Relaxed structures: Fm-3m LaH2(110) on C2/c Nb2O5(100)

5 cells of LaH2(110) on 4 of Nb2O5(100), with [001] along [001]; the film is strained by −1.9% and −2.5% in the plane and +0.9% along its normal. The learned potential PET-MAD placed the film on the substrate, for up to three pairs of terminations. DFT then relaxed up to 6 Å on each side of the interface, with the rest of the substrate held and the rest of the film rigid, and the same atoms of each slab alone.

The interface (60 H, 30 La, 48 Nb and 120 O atoms), relaxed in r2SCAN+rVV10:
258
Lattice="0 5.5447 0 -19.4721 0 0 0 0 43.2" pbc="T T F"
O -14.744 2.349 6.672
O -9.876 2.349 6.672
O -5.008 2.349 6.672
O -0.14 2.349 6.672
O -19.331 5.122 6.675
O -14.463 5.122 6.675
O -9.595 5.122 6.675
O -4.726 5.122 6.675
Nb -15.691 0.767 7.473
Nb -10.822 0.767 7.473
Nb -5.954 0.767 7.473
Nb -1.086 0.767 7.473
O -17.141 2.125 7.457
O -12.273 2.125 7.457
O -7.405 2.125 7.457
O -2.537 2.125 7.457
Nb -18.395 3.539 7.472
Nb -13.527 3.539 7.472
Nb -8.659 3.539 7.472
Nb -3.791 3.539 7.472
O -16.935 4.896 7.455
O -12.067 4.896 7.455
O -7.199 4.896 7.455
O -2.331 4.896 7.455
O -15.119 0.87 9.264
O -10.251 0.87 9.264
O -5.383 0.87 9.264
O -0.515 0.87 9.264
O -18.959 3.641 9.264
O -14.091 3.641 9.264
O -9.223 3.641 9.264
O -4.355 3.641 9.264
O -17.32 0.005 10.6
O -12.452 0.005 10.6
O -7.583 0.005 10.6
O -2.716 0.005 10.6
O -16.758 2.777 10.6
O -11.89 2.777 10.6
O -7.022 2.777 10.6
O -2.154 2.777 10.6
Nb -15.787 1.32 11.001
Nb -10.919 1.32 11.001
Nb -6.051 1.32 11.001
Nb -1.183 1.32 11.001
Nb -18.288 4.093 11.002
Nb -13.42 4.093 11.002
Nb -8.552 4.093 11.002
Nb -3.684 4.093 11.002
O -19.12 2.2 11.807
O -14.252 2.2 11.807
O -9.384 2.2 11.807
O -4.516 2.2 11.807
O -14.956 4.972 11.807
O -10.088 4.972 11.807
O -5.22 4.972 11.807
O -0.352 4.972 11.807
O -16.686 1.142 12.899
O -11.818 1.142 12.899
O -6.95 1.142 12.899
O -2.082 1.142 12.899
O -17.39 3.915 12.899
O -12.522 3.915 12.899
O -7.654 3.915 12.899
O -2.786 3.915 12.899
Nb -18.213 2.033 13.714
Nb -13.345 2.033 13.714
Nb -8.477 2.033 13.714
Nb -3.609 2.033 13.714
Nb -15.863 4.805 13.714
Nb -10.995 4.805 13.714
Nb -6.127 4.805 13.714
Nb -1.259 4.805 13.714
O -19.196 0.571 14.097
O -14.328 0.571 14.097
O -9.46 0.571 14.097
O -4.592 0.571 14.097
O -14.88 3.344 14.097
O -10.012 3.344 14.097
O -5.144 3.344 14.097
O -0.276 3.344 14.097
O -17.524 2.5 15.436
O -12.656 2.5 15.436
O -7.788 2.5 15.436
O -2.92 2.5 15.436
O -16.552 5.272 15.436
O -11.684 5.272 15.436
O -6.816 5.272 15.436
O -1.948 5.272 15.436
O -14.88 1.657 16.776
O -10.012 1.657 16.776
O -5.144 1.657 16.776
O -0.276 1.657 16.776
O -19.196 4.429 16.776
O -14.328 4.429 16.776
O -9.46 4.429 16.776
O -4.592 4.429 16.776
Nb -15.863 0.195 17.158
Nb -10.995 0.195 17.158
Nb -6.127 0.195 17.158
Nb -1.259 0.195 17.158
Nb -18.213 2.967 17.158
Nb -13.345 2.967 17.158
Nb -8.477 2.967 17.158
Nb -3.609 2.967 17.158
O -17.39 1.086 17.973
O -12.522 1.086 17.973
O -7.654 1.086 17.973
O -2.786 1.086 17.973
O -16.686 3.858 17.973
O -11.818 3.858 17.973
O -6.95 3.858 17.973
O -2.082 3.858 17.973
O -14.954 0.02 19.063
O -10.098 0.032 19.064
O -5.213 0.047 19.065
O -0.363 0.032 19.058
O -19.136 2.813 19.093
O -14.266 2.827 19.089
O -9.397 2.808 19.069
O -4.525 2.824 19.073
Nb -13.411 0.934 19.804
Nb -8.549 0.945 19.846
Nb -3.657 0.957 19.827
Nb -6.061 3.728 19.849
Nb -18.282 0.957 19.86
Nb -15.79 3.737 19.926
Nb -10.93 3.715 19.856
Nb -1.179 3.747 19.876
O -16.803 2.275 20.29
O -11.919 2.254 20.298
O -7.051 2.271 20.288
O -2.179 2.269 20.291
O -17.285 5.036 20.28
O -12.444 5.021 20.301
O -7.559 5.034 20.285
O -2.715 5.033 20.306
O -14.251 1.371 21.524
O -9.267 1.285 21.635
O -4.44 1.404 21.593
O -10.182 4.087 21.637
O -18.971 1.248 21.674
O -5.415 4.188 21.683
O -0.581 4.151 21.717
O -15.258 4.112 21.826
O -11.961 0.337 23.196
Nb -13.431 1.548 23.155
O -12.367 3.121 23.208
O -7.656 3.2 23.166
Nb -3.872 1.559 23.323
Nb -10.859 4.282 23.337
Nb -18.381 1.518 23.401
Nb -8.67 1.59 23.351
O -17.159 2.932 23.412
Nb -6.09 4.271 23.385
O -2.741 3.127 23.541
Nb -1.179 4.238 23.463
O -2.364 0.381 23.59
Nb -15.652 4.175 23.638
O -7.204 0.403 23.787
O -17.009 0.156 23.947
O -14.326 0.016 24.174
O -5.292 2.697 24.216
O -0.213 2.716 24.198
O -4.787 0.037 24.254
O -14.636 2.643 24.346
O -10.009 2.581 24.31
O -9.654 5.43 24.309
O -0.049 0.017 24.527
La -1.941 0.823 26.099
La -5.995 0.99 26.081
H -15.829 4.531 26.18
La -17.853 0.295 26.329
La -10.098 0.961 26.309
H -8.02 2.259 26.294
La -14.088 0.796 26.355
H -3.901 2.161 26.391
H -11.986 4.993 26.389
H -12.153 2.149 26.481
H -7.98 5.27 26.644
H -16.116 1.851 26.709
H -0.07 1.851 26.827
H -0.377 4.853 26.844
H -3.99 5.317 26.796
H -2.211 2.021 28.315
H -6.052 2.18 28.291
La -4.073 3.599 28.34
La -7.994 3.65 28.334
H -13.978 4.924 28.332
H -10.01 5.018 28.323
H -6.026 5.045 28.281
H -17.809 1.95 28.416
H -13.898 2.134 28.403
H -9.968 2.242 28.406
La -15.899 3.408 28.431
La -11.972 3.584 28.388
H -2.121 4.962 28.384
La -0.266 3.405 28.538
H -17.81 4.815 28.469
La -13.882 0.743 30.416
La -2.208 0.736 30.445
La -9.992 0.79 30.415
La -6.098 0.787 30.408
H -11.947 2.196 30.396
H -8.037 2.214 30.358
H -4.142 2.181 30.367
H -15.802 4.848 30.411
H -11.922 4.898 30.418
H -8.041 4.914 30.398
H -4.169 4.898 30.39
La -17.749 0.706 30.47
H -15.831 2.138 30.454
H -0.238 2.063 30.522
H -0.26 4.892 30.451
H -17.778 2.098 32.426
H -13.883 2.098 32.426
H -9.989 2.098 32.426
H -6.094 2.098 32.426
H -2.2 2.098 32.426
La -15.827 3.524 32.418
La -11.933 3.524 32.418
La -8.039 3.524 32.418
La -4.144 3.524 32.418
La -0.25 3.524 32.418
H -17.78 4.949 32.426
H -13.886 4.949 32.426
H -9.991 4.949 32.426
H -6.097 4.949 32.426
H -2.202 4.949 32.426
H -15.835 2.152 34.441
H -11.94 2.152 34.441
H -8.046 2.152 34.441
H -4.152 2.152 34.441
H -0.257 2.152 34.441
H -15.832 4.897 34.444
H -11.938 4.897 34.444
H -8.043 4.897 34.444
H -4.149 4.897 34.444
H -0.255 4.897 34.444
La -17.777 0.751 34.474
La -13.883 0.751 34.474
La -9.989 0.751 34.474
La -6.094 0.751 34.474
La -2.2 0.751 34.474
La -15.825 3.527 36.27
La -11.93 3.527 36.27
La -8.036 3.527 36.27
La -4.142 3.527 36.27
La -0.247 3.527 36.27
H -17.774 2.184 36.514
H -13.88 2.184 36.514
H -9.985 2.184 36.514
H -6.091 2.184 36.514
H -2.196 2.184 36.514
H -17.777 4.862 36.504
H -13.883 4.862 36.504
H -9.989 4.862 36.504
H -6.094 4.862 36.504
H -2.2 4.862 36.504

The strained slab of Fm-3m LaH2(110) alone (60 H and 30 La atoms), relaxed in r2SCAN+rVV10:
90
Lattice="0 5.5447 0 -19.4721 0 0 0 0 24" pbc="T T F"
H -15.83 2.118 6.959
H -11.936 2.119 6.955
H -8.042 2.118 6.956
H -4.148 2.119 6.956
H -0.253 2.119 6.956
H -15.831 4.957 6.954
H -11.936 4.957 6.954
H -8.042 4.957 6.954
H -4.147 4.957 6.954
H -0.253 4.958 6.955
La -17.778 0.766 7.124
La -13.884 0.766 7.125
La -9.99 0.766 7.124
La -6.095 0.766 7.125
La -2.201 0.766 7.124
H -17.78 2.129 8.965
H -13.885 2.129 8.965
H -9.991 2.129 8.965
H -6.096 2.129 8.965
H -2.202 2.129 8.965
La -15.832 3.538 8.955
La -11.938 3.538 8.955
La -8.043 3.538 8.954
La -4.149 3.538 8.955
La -0.255 3.538 8.955
H -17.78 4.947 8.964
H -13.886 4.947 8.965
H -9.991 4.947 8.964
H -6.097 4.947 8.964
H -2.203 4.947 8.964
La -17.778 0.764 10.996
La -13.884 0.764 10.996
La -9.989 0.764 10.996
La -6.095 0.764 10.996
La -2.201 0.764 10.996
H -15.832 2.196 10.997
H -11.937 2.196 10.997
H -8.043 2.196 10.997
H -4.149 2.196 10.997
H -0.254 2.196 10.997
H -15.832 4.878 10.998
H -11.937 4.878 10.998
H -8.043 4.878 10.998
H -4.149 4.878 10.998
H -0.254 4.878 10.998
H -17.778 2.11 13.009
H -13.884 2.11 13.009
H -9.989 2.11 13.009
H -6.095 2.11 13.009
H -2.201 2.11 13.009
La -15.828 3.536 13.001
La -11.934 3.536 13.001
La -8.039 3.536 13.001
La -4.145 3.536 13.001
La -0.251 3.536 13.001
H -17.781 4.961 13.009
H -13.886 4.961 13.009
H -9.992 4.961 13.009
H -6.097 4.961 13.009
H -2.203 4.961 13.009
H -15.835 2.164 15.024
H -11.941 2.164 15.024
H -8.047 2.164 15.024
H -4.152 2.164 15.024
H -0.258 2.164 15.024
H -15.833 4.909 15.026
H -11.938 4.909 15.026
H -8.044 4.909 15.026
H -4.15 4.909 15.026
H -0.255 4.909 15.026
La -17.778 0.763 15.057
La -13.884 0.763 15.057
La -9.989 0.763 15.057
La -6.095 0.763 15.057
La -2.2 0.763 15.057
La -15.826 3.539 16.853
La -11.931 3.539 16.853
La -8.037 3.539 16.853
La -4.142 3.539 16.853
La -0.248 3.539 16.853
H -17.775 2.196 17.096
H -13.88 2.196 17.096
H -9.986 2.196 17.096
H -6.092 2.196 17.096
H -2.197 2.196 17.096
H -17.778 4.874 17.087
H -13.884 4.874 17.087
H -9.989 4.874 17.087
H -6.095 4.874 17.087
H -2.2 4.874 17.087
